Relaxed structures: Hf4NbC5

In Hf4NbC5, one C atom in 20 (site 3 of 3) was replaced by B, N or P. All runs used one cell of 40 atoms, in which the atoms and the lattice relaxed.

Hf4NbC5 (R-3m), relaxed in r2SCAN:
{"group": "R-3m", "cell": {"a": 3.257, "c": 39.905}, "sites": [["C", "3b", 0, 0, 0.5], ["C", "6c", 0, 0, 0.0991], ["C", "6c", 0, 0, 0.3015], ["Hf", "6c", 0, 0, 0.2002], ["Hf", "6c", 0, 0, 0.3993], ["Nb", "3a", 0, 0, 0]]}

Hf4NbC5 (R-3m), relaxed in PBEsol:
{"group": "R-3m", "cell": {"a": 3.234, "c": 39.607}, "sites": [["C", "3b", 0, 0, 0.5], ["C", "6c", 0, 0, 0.0991], ["C", "6c", 0, 0, 0.3016], ["Hf", "6c", 0, 0, 0.2003], ["Hf", "6c", 0, 0, 0.3992], ["Nb", "3a", 0, 0, 0]]}

B substituting for C (site 3 of 3) in Hf4NbC5 (R-3m), 1 in 20, relaxed in r2SCAN:
{"group": "R3m", "cell": {"a": 6.523, "c": 39.963}, "sites": [["B", "3a", 0, 0, 0.302], ["C", "3a", 0, 0, 0.0993], ["C", "3a", 0, 0, 0.4999], ["C", "3a", 0, 0, 0.6988], ["C", "3a", 0, 0, 0.9006], ["C", "9b", 0.0002, 0.5001, 0.0992], ["C", "9b", 0.0012, 0.5006, 0.6987], ["C", "9b", 0.1667, 0.3334, 0.8332], ["C", "9b", 0.1669, 0.3338, 0.6349], ["C", "9b", 0.1671, 0.3343, 0.2339], ["Hf", "3a", 0, 0, 0.2004], ["Hf", "3a", 0, 0, 0.3994], ["Hf", "3a", 0, 0, 0.6006], ["Hf", "3a", 0, 0, 0.7999], ["Hf", "9b", 0, 0.5, 0.7999], ["Hf", "9b", 0.0008, 0.5004, 0.2001], ["Hf", "9b", 0.0034, 0.5017, 0.6003], ["Hf", "9b", 0.167, 0.334, 0.7328], ["Nb", "3a", 0, 0, 0], ["Nb", "9b", 0.1677, 0.3354, 0.3335]]}

B substituting for C (site 3 of 3) in Hf4NbC5 (R-3m), 1 in 20, relaxed in PBEsol:
{"group": "R3m", "cell": {"a": 6.477, "c": 39.669}, "sites": [["B", "3a", 0, 0, 0.698], ["C", "3a", 0, 0, 0.0993], ["C", "3a", 0, 0, 0.3013], ["C", "3a", 0, 0, 0.5001], ["C", "3a", 0, 0, 0.9007], ["C", "9b", 0, 0.5, 0.5001], ["C", "9b", 0.0004, 0.5002, 0.6984], ["C", "9b", 0.0008, 0.5004, 0.0994], ["C", "9b", 0.1667, 0.3335, 0.2342], ["C", "9b", 0.1671, 0.3343, 0.6347], ["Hf", "3a", 0, 0, 0.2002], ["Hf", "3a", 0, 0, 0.3993], ["Hf", "3a", 0, 0, 0.6007], ["Hf", "3a", 0, 0, 0.7996], ["Hf", "9b", 0.0009, 0.5004, 0.6006], ["Hf", "9b", 0.1667, 0.3333, 0.5335], ["Hf", "9b", 0.1671, 0.3342, 0.1332], ["Hf", "9b", 0.1686, 0.3371, 0.733], ["Nb", "3a", 0, 0, 0], ["Nb", "9b", 0.0029, 0.5015, 0.9997]]}

N substituting for C (site 3 of 3) in Hf4NbC5 (R-3m), 1 in 20, relaxed in r2SCAN:
{"group": "R3m", "cell": {"a": 6.508, "c": 39.87}, "sites": [["C", "3a", 0, 0, 0.0992], ["C", "3a", 0, 0, 0.5002], ["C", "3a", 0, 0, 0.6981], ["C", "3a", 0, 0, 0.9013], ["C", "9b", 0.0001, 0.5001, 0.0992], ["C", "9b", 0.0005, 0.5002, 0.5001], ["C", "9b", 0.0008, 0.5004, 0.3016], ["C", "9b", 0.0013, 0.5007, 0.9011], ["C", "9b", 0.1669, 0.3338, 0.0317], ["Hf", "3a", 0, 0, 0.2002], ["Hf", "3a", 0, 0, 0.3992], ["Hf", "3a", 0, 0, 0.6008], ["Hf", "3a", 0, 0, 0.7997], ["Hf", "9b", 0, 0.5, 0.2002], ["Hf", "9b", 0.0002, 0.5001, 0.7996], ["Hf", "9b", 0.1667, 0.3333, 0.7325], ["Hf", "9b", 0.1667, 0.3335, 0.934], ["N", "3a", 0, 0, 0.3005], ["Nb", "3a", 0, 0, 0], ["Nb", "9b", 0.1687, 0.3374, 0.3336]]}

N substituting for C (site 3 of 3) in Hf4NbC5 (R-3m), 1 in 20, relaxed in PBEsol:
{"group": "R3m", "cell": {"a": 6.463, "c": 39.577}, "sites": [["C", "3a", 0, 0, 0.0991], ["C", "3a", 0, 0, 0.5002], ["C", "3a", 0, 0, 0.6981], ["C", "3a", 0, 0, 0.9013], ["C", "9b", 0.0001, 0.5001, 0.0991], ["C", "9b", 0.0004, 0.5002, 0.5001], ["C", "9b", 0.0007, 0.5003, 0.3016], ["C", "9b", 0.0011, 0.5006, 0.9011], ["C", "9b", 0.1669, 0.3338, 0.0316], ["Hf", "3a", 0, 0, 0.2002], ["Hf", "3a", 0, 0, 0.3991], ["Hf", "3a", 0, 0, 0.6009], ["Hf", "3a", 0, 0, 0.7997], ["Hf", "9b", 0.0001, 0.5001, 0.3991], ["Hf", "9b", 0.0002, 0.5001, 0.7996], ["Hf", "9b", 0.1667, 0.3334, 0.5336], ["Hf", "9b", 0.1668, 0.3336, 0.9342], ["N", "3a", 0, 0, 0.3008], ["Nb", "3a", 0, 0, 0.9999], ["Nb", "9b", 0.1682, 0.3364, 0.3335]]}

P substituting for C (site 3 of 3) in Hf4NbC5 (R-3m), 1 in 20, relaxed in r2SCAN:
{"group": "R3m", "cell": {"a": 6.56, "c": 40.186}, "sites": [["C", "3a", 0, 0, 0.0998], ["C", "3a", 0, 0, 0.4998], ["C", "3a", 0, 0, 0.7002], ["C", "3a", 0, 0, 0.8997], ["C", "9b", 0.0002, 0.5001, 0.3016], ["C", "9b", 0.0004, 0.5002, 0.4998], ["C", "9b", 0.0007, 0.5004, 0.0995], ["C", "9b", 0.003, 0.5015, 0.6994], ["C", "9b", 0.167, 0.3341, 0.2336], ["Hf", "3a", 0, 0, 0.1996], ["Hf", "3a", 0, 0, 0.3995], ["Hf", "3a", 0, 0, 0.6005], ["Hf", "3a", 0, 0, 0.7996], ["Hf", "9b", 0.0005, 0.5002, 0.7995], ["Hf", "9b", 0.0027, 0.5014, 0.1991], ["Hf", "9b", 0.0128, 0.5064, 0.5986], ["Hf", "9b", 0.1677, 0.3355, 0.7333], ["Nb", "3a", 0, 0, 0.0005], ["Nb", "9b", 0.176, 0.3519, 0.3354], ["P", "3a", 0, 0, 0.3018]]}

P substituting for C (site 3 of 3) in Hf4NbC5 (R-3m), 1 in 20, relaxed in PBEsol:
{"group": "R3m", "cell": {"a": 6.514, "c": 39.878}, "sites": [["C", "3a", 0, 0, 0.0998], ["C", "3a", 0, 0, 0.4997], ["C", "3a", 0, 0, 0.7003], ["C", "3a", 0, 0, 0.8995], ["C", "9b", 0.0002, 0.5001, 0.3017], ["C", "9b", 0.0003, 0.5001, 0.4998], ["C", "9b", 0.0007, 0.5003, 0.0995], ["C", "9b", 0.0026, 0.5013, 0.6993], ["C", "9b", 0.167, 0.334, 0.2336], ["Hf", "3a", 0, 0, 0.1997], ["Hf", "3a", 0, 0, 0.3995], ["Hf", "3a", 0, 0, 0.6006], ["Hf", "3a", 0, 0, 0.7996], ["Hf", "9b", 0.0004, 0.5002, 0.7995], ["Hf", "9b", 0.0027, 0.5013, 0.1991], ["Hf", "9b", 0.0131, 0.5065, 0.5986], ["Hf", "9b", 0.1678, 0.3355, 0.7333], ["Nb", "3a", 0, 0, 0.0004], ["Nb", "9b", 0.1758, 0.3517, 0.3355], ["P", "3a", 0, 0, 0.3018]]}
